Relaxed crystal structures

Li5NiN2 (P2/m), relaxed in r2SCAN:
{"group": "P2/m", "cell": {"a": 6.319, "b": 3.634, "c": 3.614, "beta": 89.84}, "sites": [["N", "1a", 0, 0, 0], ["Ni", "1c", 0, 0, 0.5], ["N", "1e", 0.5, 0.5, 0], ["Li", "1h", 0.5, 0.5, 0.5], ["Li", "2m", 0.3398, 0, 0.0859], ["Li", "2n", 0.1739, 0.5, 0.9168]]}

Li5PtN2 (P2/m), relaxed in r2SCAN:
{"group": "P2/m", "cell": {"a": 6.335, "b": 3.682, "c": 3.828, "beta": 90.28}, "sites": [["N", "1a", 0, 0, 0], ["Pt", "1c", 0, 0, 0.5], ["N", "1e", 0.5, 0.5, 0], ["Li", "1h", 0.5, 0.5, 0.5], ["Li", "2m", 0.344, 0, 0.0939], ["Li", "2n", 0.1809, 0.5, 0.9087]]}

LiN2 (P63/mmc), relaxed in r2SCAN:
{"group": "P6_3/mmc", "cell": {"a": 2.865, "c": 7.918}, "sites": [["Li", "2a", 0, 0, 0], ["N", "4f", "1/3", "2/3", 0.1769]]}

Li2PtN (P-3m1), relaxed in r2SCAN:
{"group": "P-3m1", "cell": {"a": 3.886, "c": 3.806}, "sites": [["Li", "2d", "1/3", "2/3", 0.1452], ["Pt", "1b", 0, 0, 0.5], ["N", "1a", 0, 0, 0]]}

LiMoN2 (R3m), relaxed in PBE:
{"group": "R3m", "cell": {"a": 2.903, "c": 16.008}, "sites": [["Mo", "3a", 0, 0, 0], ["Li", "3a", 0, 0, 0.1726], ["N", "3a", 0, 0, 0.7427], ["N", "3a", 0, 0, 0.5896]]}

Li2RhN (P-3m1), relaxed in r2SCAN:
{"group": "P-3m1", "cell": {"a": 3.784, "c": 3.747}, "sites": [["Li", "2d", "1/3", "2/3", 0.1186], ["Rh", "1b", 0, 0, 0.5], ["N", "1a", 0, 0, 0]]}
